Relaxed structures: amorphous SiO2/HfO2 with an oxide layer of 75% Y and 25% V

Each slab has the added oxide between SiO2 below and HfO2 above. Learned potentials melted, quenched and relaxed it. DFT then relaxed only its middle, for up to 12 steps.

A slab (Hf24O110Si24V2Y6), relaxed in r2SCAN:
166
Lattice="10.5 0 0 0 10.5 0 0 0 29" pbc="T T F"
O 0.204 5.249 5.059
O 2.096 7.242 5.192
O 9.776 2.42 5.313
O 10 7.893 5.414
O 7.37 8.236 5.397
O 7.091 1.838 5.459
O 4.869 7.239 5.528
O 8.949 10.359 5.523
Si 0.604 6.722 5.679
Si 8.625 1.405 5.945
Si 10.411 3.842 5.896
Si 3.409 7.758 6.037
Si 8.78 8.806 5.995
O 4.255 3.054 6.064
O 3.461 9.398 6.061
Si 6.324 7.329 6.25
Si 5.748 2.313 6.346
O 7.015 5.874 6.439
O 1.421 3.504 6.478
O 9.135 4.276 6.808
O 5.224 0.851 6.868
Si 2.862 2.906 6.985
Si 3.783 0.12 7.092
O 2.651 1.291 7.055
O 6.499 3.457 7.219
Si 7.624 4.631 7.263
O 0.657 6.54 7.296
O 3.221 7.095 7.515
O 8.755 1.414 7.588
O 8.639 8.682 7.644
O 6.136 8.044 7.713
Si 1.826 6.92 8.338
O 3.176 3.6 8.444
Si 7.291 8.768 8.603
O 3.758 9.966 8.553
O 7.843 4.937 8.826
O 7.026 10.352 8.851
Si 8.129 1.036 9.028
O 1.708 8.371 9.106
O 2.189 5.852 9.452
O 7.395 2.353 9.563
Si 2.406 4.295 9.725
Si 2.999 9.161 9.737
O 7.751 7.905 9.887
Si 7.496 3.877 10.026
O 9.932 6.292 10.022
O 9.252 0.63 10.088
O 0.84 3.881 10.08
O 3.958 8.111 10.532
O 6.054 4.07 10.742
Si 9.131 7.574 10.668
Si 10.229 4.858 10.787
O 10.116 8.841 10.936
O 2.597 10.301 10.887
O 3.398 4.144 10.986
O 8.782 4.089 11.032
O 4.436 1.824 11.294
Si 4.754 3.407 11.477
Si 9.308 10.257 11.466
Si 3.701 0.53 11.932
O 7.946 9.704 12.043
Si 4.316 8.27 12.147
O 8.727 7.064 12.181
O 4.783 9.87 12.224
O 0.259 5.314 12.254
O 10.282 0.4 12.548
O 5.522 7.441 12.756
O 5.106 3.683 13.035
O 2.924 8.122 12.992
O 2.757 0.795 13.241
Si 9.848 6.326 13.156
Y 1.233 9.564 13.178
O 7.067 1.533 13.388
Y 7.211 8.466 13.605
O 0.255 7.456 13.894
Y 7.55 3.511 14.024
O 8.853 5.492 14.089
O 3.531 5.519 14.491
V 4.585 4.259 14.655
O 4.98 0.468 14.839
Si 6.539 0.94 14.794
Y 2.323 7.17 15.038
O 9.491 3.279 15.094
O 6.064 4.794 15.217
Hf 3.19 0.991 15.329
O 7.279 10.077 15.313
O 3.813 2.938 15.425
O 2.08 9.559 15.474
O 7.938 7.724 15.559
O 6.782 2.26 15.716
O 1.297 1.862 15.947
Y 9.328 6.035 16.145
O 1.006 5.844 16.189
V 10.214 2.46 16.341
O 9.149 1.382 17.078
O 3.043 7.458 17.18
Hf 7.335 8.96 17.157
O 3.313 0.713 17.383
O 8.361 4.459 17.61
Hf 2.038 9.33 17.616
O 0.225 3.511 17.678
O 6.158 0.232 17.839
Y 7.037 2.368 17.877
O 8.475 7.199 17.867
O 5.942 7.581 17.868
O 2.766 4.086 18.004
O 5.711 4.219 18.023
Hf 1.865 5.955 18.047
O 0.654 7.837 17.97
O 0.852 0.402 18.135
Hf 1.939 2.212 18.254
Hf 7.016 5.801 18.44
O 8.635 9.518 18.674
O 3.317 9.305 19.166
Hf 4.756 0.477 19.3
Hf 9.782 0.551 19.391
Hf 9.565 4.036 19.43
Hf 4.325 4.07 19.428
Hf 4.543 7.668 19.402
Hf 9.734 7.664 19.415
O 8.586 2.284 19.48
O 3.311 6.02 19.495
O 3.379 2.163 19.575
O 0.471 5.775 19.59
O 5.797 2.242 19.814
O 0.621 2.354 19.873
O 8.415 5.699 19.885
O 5.723 5.874 19.962
O 0.302 9.309 20.024
O 5.731 9.272 19.986
O 4.6 0.551 21.544
O 9.852 0.552 21.542
O 4.6 4.051 21.545
O 9.851 4.05 21.54
O 4.601 7.55 21.541
O 9.85 7.556 21.542
O 7.129 0.548 21.742
O 1.88 0.555 21.737
O 7.127 4.048 21.739
O 1.879 4.054 21.739
O 1.878 7.556 21.734
O 7.128 7.552 21.74
Hf 0.765 2.304 22.025
Hf 6.014 2.298 22.028
Hf 0.765 5.806 22.022
Hf 6.015 5.8 22.027
Hf 0.762 9.305 22.023
Hf 6.014 9.301 22.028
Hf 8.602 0.55 23.13
Hf 3.348 0.552 23.128
Hf 8.602 4.049 23.126
Hf 3.351 4.053 23.13
Hf 3.348 7.554 23.125
Hf 8.601 7.553 23.128
O 4.645 2.301 23.502
O 9.896 2.304 23.498
O 2.205 5.806 23.549
O 4.647 5.805 23.501
O 9.897 5.805 23.495
O 4.639 9.301 23.496
O 9.892 9.305 23.498
O 2.203 2.305 23.554
O 7.455 2.301 23.555
O 7.457 5.8 23.55
O 2.198 9.305 23.553
O 7.45 9.301 23.561

A slab (Hf24O110Si24V2Y6), relaxed in r2SCAN:
166
Lattice="10.5 0 0 0 10.5 0 0 0 29" pbc="T T F"
O 7.592 0.254 5.08
O 5.003 0.852 5.071
O 8.409 8.034 5.085
O 10.147 10.115 5.306
O 2.281 0.068 5.357
O 4.732 4.597 5.52
O 7.334 5.437 5.457
O 6.743 2.852 5.626
Si 8.635 9.6 5.608
Si 6.46 1.243 5.74
O 3.147 2.494 5.824
O 2.041 4.934 5.794
Si 3.574 0.929 5.869
O 9.927 5.965 5.891
Si 8.407 6.592 5.916
Si 6.264 4.363 6.075
Si 3.355 4.049 6.209
Si 0.918 10.482 6.255
Si 0.693 5.272 6.662
O 0.814 1.424 6.977
O 8.428 9.501 7.217
O 3.861 0.274 7.344
O 6.341 0.931 7.333
O 0.218 3.897 7.326
O 7.872 6.981 7.408
O 5.873 8.886 7.524
O 0.94 9.397 7.459
O 6.105 4.55 7.707
O 3.555 4.084 7.834
O 1.153 6.205 7.889
Si 7.405 8.448 7.912
Si 5.293 10.36 7.985
Si 0.314 2.493 8.067
O 9.287 2.164 8.46
Si 4.897 4.13 8.748
Si 0.82 9.463 9.093
Si 1.613 6.701 9.319
O 1.221 2.77 9.352
O 5.493 2.803 9.429
O 3.134 7.273 9.398
O 9.987 10.314 9.532
O 7.59 8.349 9.56
O 4.889 10.385 9.557
Si 9.063 1.117 9.71
O 0.65 7.956 9.694
O 2.155 10.111 9.688
O 7.452 1.027 9.884
O 4.77 5.282 9.864
O 1.651 5.374 10.253
Si 3.469 0.297 10.353
O 3.311 1.881 10.406
O 9.877 4.291 10.415
Si 4.232 6.698 10.431
Si 6.473 2.173 10.524
Si 0.977 3.924 10.466
O 5.376 7.792 10.694
Si 6.985 7.824 11.01
O 9.484 1.809 11.149
O 7.42 3.449 11.114
Si 9.04 3.344 11.396
O 7.343 6.348 11.606
O 5.748 1.64 11.826
O 1.342 3.316 11.906
O 3.557 6.433 11.888
O 3.637 10.367 11.919
O 7.238 8.908 12.244
Y 3.584 2.491 12.363
O 5.148 4.356 12.511
O 9.085 3.949 12.896
Hf 7.119 4.838 12.985
Si 3.999 5.395 13.034
Y 5.492 10.325 12.986
O 2.81 4.515 13.591
Y 0.733 3.943 13.927
O 0.151 6.171 14.046
O 4.851 6.262 14.125
O 4.504 1.566 14.172
O 7.917 6.348 14.266
Y 8.168 8.989 14.34
O 7.251 0.433 14.421
O 0.903 1.929 14.646
O 6.99 3.588 14.602
O 10.187 9.942 14.707
O 5.742 8.758 14.777
V 9.409 6.186 15.138
V 4.617 7.576 15.25
Si -0.001 0.876 15.419
O 3.047 8.16 15.438
Hf 7.181 1.989 15.631
Si 4.101 1.985 15.676
O 3.737 3.527 15.919
O 9.164 1.662 15.988
O 9.752 4.698 16.007
O 9.548 7.675 15.953
O 3.19 0.82 16.311
Y 1.008 8.723 16.453
O 5.452 1.703 16.688
O 4.983 6.878 16.755
O 0.436 0.306 16.942
O 7.652 5.798 17.738
O 7.842 2.663 17.835
Y 3.869 4.527 17.805
O 2.514 6.371 17.841
O 8.065 10.133 17.801
Hf 9.075 4.454 17.954
O 2.673 9.511 18.008
Hf 3.998 0.66 18.154
Hf 9.358 1.128 18.156
O 3.108 2.539 18.333
Hf 3.96 7.841 18.3
O 5.263 9.385 18.299
O 0.004 2.946 18.364
O 0.49 8.19 18.653
O 10.215 5.579 19.026
O 5.583 4.206 19.093
O 5.591 1.059 19.445
O 5.019 6.724 19.419
Hf 6.945 9.8 19.377
Hf 1.571 2.535 19.54
Hf 6.858 6.085 19.505
Hf 1.38 6.32 19.507
O 0.261 0.762 19.602
Hf 6.703 2.69 19.577
Hf 1.414 9.64 19.615
O 2.353 4.474 19.905
O 2.8 0.759 20.007
O 8.116 0.99 20.008
O 8.036 4.349 20.025
O 7.671 7.95 19.969
O 2.708 7.946 20.079
O 1.54 2.658 21.671
O 6.789 2.661 21.682
O 1.537 6.162 21.675
O 6.785 6.164 21.688
O 1.536 9.653 21.671
O 6.783 9.657 21.684
O 4.069 2.657 21.872
O 9.316 2.659 21.876
O 4.067 6.157 21.869
O 9.313 6.159 21.876
O 4.065 9.655 21.877
O 9.312 9.655 21.88
Hf 2.955 0.906 22.154
Hf 8.204 0.907 22.166
Hf 2.953 4.407 22.154
Hf 8.201 4.408 22.169
Hf 2.95 7.905 22.157
Hf 8.197 7.907 22.17
Hf 0.294 2.655 23.259
Hf 5.538 2.656 23.266
Hf 0.288 6.156 23.262
Hf 5.533 6.156 23.269
Hf 0.292 9.653 23.261
Hf 5.537 9.655 23.269
O 1.587 0.903 23.625
O 6.834 0.909 23.637
O 1.587 4.402 23.628
O 6.833 4.404 23.643
O 1.587 7.909 23.635
O 6.833 7.911 23.649
O 4.391 0.908 23.688
O 9.647 0.907 23.688
O 4.39 4.409 23.686
O 9.646 4.409 23.69
O 4.39 7.903 23.688
O 9.644 7.904 23.693

A slab (Hf24O110Si24V2Y6), relaxed in r2SCAN:
166
Lattice="10.5 0 0 0 10.5 0 0 0 30" pbc="T T F"
O 1.678 7.81 5.497
O 2.26 10.498 5.73
O 1.025 2.388 5.94
O 1.518 5.007 5.995
O 9.948 6.637 5.962
O 4.038 8.484 6.149
O 7.526 5.428 6.268
Si 1.042 6.544 6.279
Si 2.509 8.99 6.255
Si 2.102 1.363 6.605
O 3.497 2.172 6.595
O 5.216 6.1 6.63
O 5.747 3.474 6.67
Si 0.705 3.779 6.715
O 9.637 4.157 6.688
O 5.687 0.768 6.755
Si 9.001 5.64 6.817
Si 6.244 4.941 7.116
Si 4.978 2.168 7.209
Si 4.938 7.596 7.158
O 6.199 8.6 7.43
O 2.074 9.091 7.808
O 1.365 6.654 7.878
Si 6.011 10.142 7.896
O 1.629 1.094 8.153
O 0.963 3.523 8.317
O 8.922 6.267 8.309
O 4.189 7.248 8.526
O 7.383 0.137 8.564
O 9.574 1.588 8.613
O 6.573 4.87 8.723
Si 1.471 7.997 8.803
O 4.911 2.234 8.852
O 4.709 10.22 8.922
Si 0.591 2.062 8.957
O 10.448 8.305 9.23
Si 8.236 1.189 9.432
Si 9.304 7.18 9.601
O 7.423 2.559 9.715
Si 4.554 1.008 9.91
Si 6.715 3.953 10.065
Si 3.923 7.201 10.105
O 2.42 7.899 10.145
O 7.891 7.728 10.206
O 0.799 2.015 10.515
O 3.119 0.996 10.572
O 3.661 5.693 10.556
O 8.708 0.529 10.779
O 10.046 6.294 10.813
O 5.289 7.745 10.859
O 5.396 3.822 10.977
O 7.716 4.805 11.05
O 5.586 0.896 11.19
Si 2.114 1.94 11.445
Si 6.819 7.797 11.442
O 2.834 3.394 11.484
Si 4.017 4.476 11.546
O 10.03 3.697 11.818
V 9.241 5.038 11.842
O 7.031 9.441 11.989
O 9.726 8.997 12.071
Si 8.696 10.164 12.097
Si 5.697 10.424 12.483
O 4.379 9.576 12.73
O 1.694 1.321 12.826
O 7.159 6.981 12.751
O 4.144 5.044 13.045
Y 0.477 7.541 12.967
O 2.518 7.864 13.21
O 8.633 0.692 13.32
O 9.558 5.68 13.494
O 1.586 5.158 13.842
O 6.155 0.458 13.909
Si 3.518 8.863 13.934
Si 3.164 4.707 14.321
Si 7.593 0.913 14.584
O 3.298 3.143 14.637
O 9.773 8.087 14.718
Y 7.873 6.665 14.841
O 2.61 9.911 14.849
Y 1.988 1.522 14.872
O 7.308 2.446 14.936
V 0.189 4.95 15.029
O 4.393 8.281 15.175
O 0.727 3.385 15.479
O 3.545 5.552 15.63
O 8.974 4.618 15.698
O 8.18 10.386 15.69
O 6.35 5.534 15.972
O 0.709 6.015 16.161
Hf 9.596 9.127 16.407
Hf 7.138 3.736 16.493
O 0.542 1.054 16.598
Hf 3.051 8.801 16.673
O 8.343 7.605 16.892
Hf 10.123 2.775 17.139
O 1.083 8.743 17.106
O 8.293 2.161 17.263
Hf 4.601 5.569 17.318
O 5.559 3.747 17.804
O 3.367 10.372 17.773
O 3.463 7.263 17.878
O 0.053 4.392 18.255
O 7.955 4.521 18.269
Y 1.354 6.167 18.347
O 6.259 0.615 18.393
O 3.041 4.711 18.404
O 9.437 9.916 18.382
Y 1.212 0.329 18.639
Hf 8.092 6.522 18.594
O 6.014 6.311 18.739
Hf 8.08 0.967 19
O 10.155 2.013 19.099
Hf 4.51 0.821 19.227
O 10.024 7.084 19.213
O 2.596 1.879 19.354
Hf 6.346 4.028 19.849
O 7.656 7.902 19.965
O 4.887 2.589 20.135
O 7.839 2.622 20.104
Hf 3.036 3.672 20.119
Hf 9.677 3.821 20.061
Hf 9.58 8.847 20.196
Y 5.579 7.79 20.431
O 0.814 9.855 20.487
O 4.638 9.874 20.501
O 1.115 4.651 20.552
O 4.632 5.074 20.633
O 8.107 5.133 20.593
O 8.224 10.321 20.642
O 2.809 8.895 22.241
O 6.306 8.897 22.242
O 9.809 8.9 22.24
O 2.807 3.644 22.252
O 6.309 3.645 22.254
O 9.81 3.646 22.256
O 2.808 0.921 22.436
O 6.308 0.921 22.439
O 9.808 0.925 22.437
O 2.809 6.168 22.447
O 6.31 6.169 22.445
O 9.809 6.171 22.436
Hf 1.058 5.054 22.736
Hf 4.559 5.055 22.737
Hf 8.059 5.054 22.738
Hf 1.058 10.306 22.723
Hf 4.557 10.305 22.722
Hf 8.058 10.308 22.722
Hf 2.809 2.387 23.832
Hf 6.308 2.387 23.834
Hf 9.809 2.387 23.835
Hf 2.809 7.643 23.828
Hf 6.31 7.643 23.828
Hf 9.809 7.642 23.823
O 1.06 3.68 24.208
O 4.557 3.68 24.207
O 8.057 3.68 24.21
O 1.057 8.933 24.194
O 4.557 8.934 24.195
O 8.055 8.933 24.191
O 1.058 1.238 24.254
O 4.557 1.238 24.252
O 8.058 1.238 24.256
O 1.054 6.493 24.258
O 4.559 6.493 24.261
O 8.062 6.494 24.258

A slab (Hf24O110Si24V2Y6), relaxed in r2SCAN:
166
Lattice="10.5 0 0 0 10.5 0 0 0 29" pbc="T T F"
O 5.72 2.302 5.13
O 0.426 2.668 5.065
O 3.056 2.138 5.187
O 8.345 2.953 5.217
O 6.562 4.777 5.695
Si 6.883 3.196 5.825
Si 9.728 3.36 5.925
Si 4.426 1.811 5.978
Si 1.737 2.535 6.021
O 4.343 6.039 6.02
O 10.031 4.957 6.05
O 3.531 8.483 6.098
O 1.696 6.511 6.199
O 4.562 0.267 6.354
Si 3.181 6.99 6.6
Si 5.746 5.693 6.744
O 1.871 3.975 6.789
Si 0.891 5.282 6.89
O 1.403 1.349 7.097
O 6.633 6.939 7.232
Si 4.098 9.515 7.221
O 4.299 2.592 7.401
O 6.863 2.815 7.42
O 9.836 2.84 7.48
O 9.449 0.381 7.954
Si 0.095 1.511 8.052
O 5.412 4.876 8.106
O 5.341 8.984 8.11
Si 5.512 3.273 8.22
O 3.284 7.019 8.234
O 7.892 8.933 8.282
O 0.522 5.616 8.429
Si 6.588 8.017 8.436
O 2.936 9.624 8.372
Si 8.545 10.146 9.096
Si 2.8 8.24 9.204
O 0.56 1.546 9.63
O 1.284 7.909 9.576
O 7.396 0.668 9.658
O 5.455 3.008 9.775
Si 0.572 6.467 9.8
O 6.357 7.273 9.826
O 9.578 6.835 10.241
O 9.224 9.448 10.39
O 3.716 8.491 10.512
O 4.976 0.426 10.794
Si 6.554 0.825 11.031
O 1.364 5.742 11.037
O 2.327 0.106 11.144
Si 1.282 1.39 11.104
O 2.344 2.648 11.2
Si 5.912 3.601 11.212
O 6.692 5.025 11.212
Si 3.772 9.937 11.245
Si 6.578 6.652 11.287
Si 9.233 8.067 11.272
O 6.766 2.307 11.701
O 7.836 7.446 11.907
O 4.591 3.8 12.098
O 7.131 10.255 12.086
O 5.328 7.04 12.262
O 0.345 1.333 12.396
Si 3.151 3.18 12.478
O 10.187 8.252 12.507
Si 1.188 5.505 12.635
O 10.173 4.897 12.836
O 4.137 9.484 12.809
O 2.307 4.41 13.147
Si 4.985 8.149 13.361
O 3.315 2.158 13.719
O 1.411 6.695 13.689
Si 7.184 10.166 13.7
O 6.334 8.77 14.057
O 8.7 9.996 14.199
O 6.242 0.817 14.335
O 8.265 3.213 14.256
V 9.571 4.266 14.375
Y 10.195 1.194 14.488
O 4.146 7.644 14.597
Y 9.914 7.875 14.57
Y 3.773 0.313 14.839
O 0.338 3.277 14.952
O 9.125 5.618 15.317
Hf 2.465 7.017 15.46
Y 2.694 3.496 15.612
O 1.239 8.513 15.627
O 1.586 0.806 15.712
O 7.963 7.875 15.723
Y 6.693 2.333 15.832
O 4.292 5.006 15.813
O 1.486 5.364 16.037
O 8.627 1.341 16.264
O 4.354 1.784 16.315
V 6.494 8.416 16.328
O 5.184 9.649 16.275
O 6.08 6.975 17.216
O 6.489 4.137 17.529
Hf 1.28 0.031 17.593
Y 8.353 5.686 17.556
O 3.016 6.798 17.595
Hf 4.672 5.421 17.717
O 10.213 6.867 17.684
O 7.133 9.267 17.708
O 3.061 9.491 17.696
O 9.979 9.504 17.656
O 6.525 1.329 17.83
O 2.948 4.154 17.818
O 10.047 4.266 17.774
Hf 4.572 0.477 18.04
Hf 8.518 0.453 18.071
Hf 1.187 5.52 18.061
O 2.662 1.366 18.407
O 10.459 1.421 18.383
Hf 10.041 8.19 19.244
Hf 6.555 2.967 19.277
O 8.174 7.074 19.256
Hf 3.047 8.138 19.253
Hf 3.159 2.994 19.411
Hf 9.89 3.083 19.352
O 4.823 7.018 19.391
Hf 6.512 8.147 19.381
O 8.258 1.847 19.537
O 4.839 1.841 19.561
O 1.366 6.954 19.57
O 1.28 9.52 19.648
O 4.806 4.339 19.659
O 8.22 4.336 19.73
O 4.864 9.599 19.653
O 1.276 4.071 19.759
O 8.364 9.589 19.806
O 3.049 3.174 21.419
O 6.556 3.171 21.423
O 10.046 3.173 21.423
O 3.047 8.426 21.413
O 6.551 8.42 21.415
O 10.046 8.425 21.412
O 6.549 0.448 21.604
O 3.05 0.452 21.609
O 10.046 0.452 21.607
O 3.046 5.698 21.616
O 6.549 5.698 21.615
O 10.044 5.699 21.615
Hf 1.294 4.584 21.905
Hf 4.797 4.586 21.907
Hf 8.296 4.581 21.91
Hf 1.296 9.837 21.893
Hf 4.798 9.835 21.896
Hf 8.297 9.831 21.892
Hf 3.049 1.92 23.002
Hf 6.55 1.913 23.002
Hf 10.046 1.916 23.002
Hf 3.045 7.174 22.999
Hf 6.547 7.171 23.001
Hf 10.045 7.173 22.998
O 1.297 0.77 23.421
O 4.801 0.77 23.425
O 8.296 0.765 23.422
O 1.299 3.211 23.377
O 4.796 3.212 23.376
O 8.298 3.208 23.384
O 1.294 6.024 23.429
O 4.796 6.026 23.428
O 8.294 6.022 23.432
O 1.294 8.465 23.365
O 4.793 8.466 23.371
O 8.297 8.463 23.371

A slab (Hf24O110Si24V2Y6), relaxed in r2SCAN:
166
Lattice="10.5 0 0 0 10.5 0 0 0 30" pbc="T T F"
O 8.34 2.939 5.431
O 9.342 5.638 5.671
O 2.795 9.296 5.862
O 4.373 0.968 6.019
O 0.444 3.66 6.03
O 0.24 7.899 5.995
Si 9.357 4.074 6.117
O 2.63 5.498 6.136
O 7.881 7.636 6.392
O 5.598 9.187 6.442
Si 9.432 7.019 6.538
O 2.979 3.093 6.636
O 5.832 3.13 6.56
Si 4.148 9.952 6.567
O 5.072 6.774 6.729
Si 1.552 8.604 6.734
Si 7.42 2.819 6.84
Si 1.805 4.212 6.761
Si 4.413 2.364 6.868
Si 6.339 7.835 7.006
Si 3.541 6.37 7.184
O 8.438 3.956 7.516
O 2.469 7.542 7.599
O 0.802 9.751 7.598
O 7.462 1.465 7.773
O 9.897 6.681 8.079
O 1.189 4.68 8.218
O 3.784 10.035 8.159
O 4.423 2.023 8.456
O 3.766 5.393 8.459
O 6.7 7.83 8.584
Si 0.62 0.262 8.837
O 9.77 1.144 8.824
O 1.883 1.278 8.838
Si 3.447 0.871 9.021
Si 0.252 5.694 9.079
Si 8.202 1.289 9.227
O 6.257 4.194 9.53
Si 4.818 4.963 9.732
O 7.844 6.006 9.94
O 8.178 2.69 10.046
O 9.851 4.607 9.963
Si 6.693 7.118 10.017
O 7.464 0.151 10.109
Si 7.926 4.347 10.133
O 0.872 6.742 10.152
O 0.863 9.991 10.273
O 5.249 6.423 10.363
O 3.785 0.653 10.507
O 3.968 4.04 10.806
O 7.049 8.26 11.075
Si 7.015 9.815 11.471
Si 0.508 6.918 11.75
O 8.136 4.41 11.828
Si 1.17 9.939 11.871
Si 4.161 0.418 12.009
Y 0.272 3.822 11.993
O 5.472 10.02 12.03
O 9.396 6.846 12.066
Si 3.782 3.362 12.289
O 0.995 8.382 12.267
O 1.16 5.633 12.449
O 2.217 2.967 12.508
O 0.316 0.588 12.616
O 2.713 10.319 12.561
O 4.459 1.877 12.652
Si 8.362 5.786 12.721
O 7.954 10.207 12.679
O 6.973 6.416 13.197
O 4.491 4.314 13.377
O 9.227 5.096 13.942
Y 8.994 0.823 14.064
O 10.424 2.813 14.079
Y 1.797 1.392 14.26
Hf 5.434 5.756 14.273
Si 9.379 3.787 14.882
O 8.076 2.8 14.989
O 4.073 6.773 15.085
O 0.078 10.375 15.216
O 2.979 10.467 15.641
O 2.404 2.757 15.81
O 6.552 5.396 15.904
O 8.16 10.496 16.101
O 9.592 4.295 16.4
O 5.988 8.627 16.392
O 5.636 1.009 16.567
O 8.665 7.884 16.83
Hf 9.878 9.412 16.812
V 6.598 10.167 16.805
Y 3.022 6.66 16.936
O 1.526 8.424 16.898
Y 7.388 3.639 16.956
V 2.327 9.972 17.058
Si 2.125 3.365 17.232
O 1.706 4.96 17.25
Hf 6.911 6.946 17.279
O 0.972 0.35 17.615
O 4.988 6.264 17.921
O 0.739 2.87 17.973
O 8.126 5.496 18.242
O 3.276 2.973 18.366
Hf 10.175 4.694 18.412
O 3.466 10.072 18.394
O 6.632 10.171 18.541
O 6.191 3.224 18.65
O 9.261 10.263 18.612
Y 5.111 1.405 18.841
O 8.891 2.985 18.789
Hf 10.341 1.42 19.081
O 2.857 6.733 19.184
O 10.254 6.561 19.298
O 6.681 7.552 19.285
Hf 4.861 6.491 19.89
O 1.144 4.505 20.049
O 1.469 1.296 20.189
Hf 8.209 6.541 20.193
Hf 7.919 10.223 20.234
Hf 2.606 3.174 20.311
Hf 7.416 3.368 20.289
O 6.708 1.401 20.437
Hf 1.419 6.673 20.44
O 1.269 8.659 20.439
Hf 2.699 9.959 20.36
O 6.496 5.237 20.471
O 3.888 1.355 20.722
O 9.041 4.721 20.749
O 9.239 1.188 20.769
O 3.862 4.775 20.759
O 4.12 8.407 20.766
O 8.806 8.415 20.794
O 2.65 3.1 22.398
O 7.902 3.099 22.389
O 2.652 6.599 22.4
O 7.903 6.599 22.389
O 2.65 10.101 22.399
O 7.901 10.101 22.389
O 5.176 3.095 22.594
O 10.429 3.096 22.589
O 5.177 6.594 22.592
O 10.43 6.597 22.587
O 5.176 10.095 22.594
O 10.428 10.095 22.59
Hf 4.063 1.346 22.886
Hf 9.316 1.346 22.874
Hf 4.063 4.845 22.885
Hf 9.315 4.846 22.873
Hf 4.065 8.345 22.884
Hf 9.316 8.345 22.873
Hf 1.398 3.095 23.982
Hf 6.652 3.094 23.976
Hf 1.398 6.595 23.981
Hf 6.652 6.594 23.975
Hf 1.399 10.094 23.982
Hf 6.652 10.094 23.976
O 7.945 1.348 24.346
O 7.945 4.847 24.344
O 7.944 8.347 24.343
O 0.252 1.345 24.402
O 2.693 1.348 24.358
O 5.506 1.344 24.407
O 0.251 4.846 24.403
O 2.693 4.845 24.357
O 5.505 4.845 24.407
O 0.251 8.344 24.404
O 2.693 8.348 24.355
O 5.505 8.344 24.407
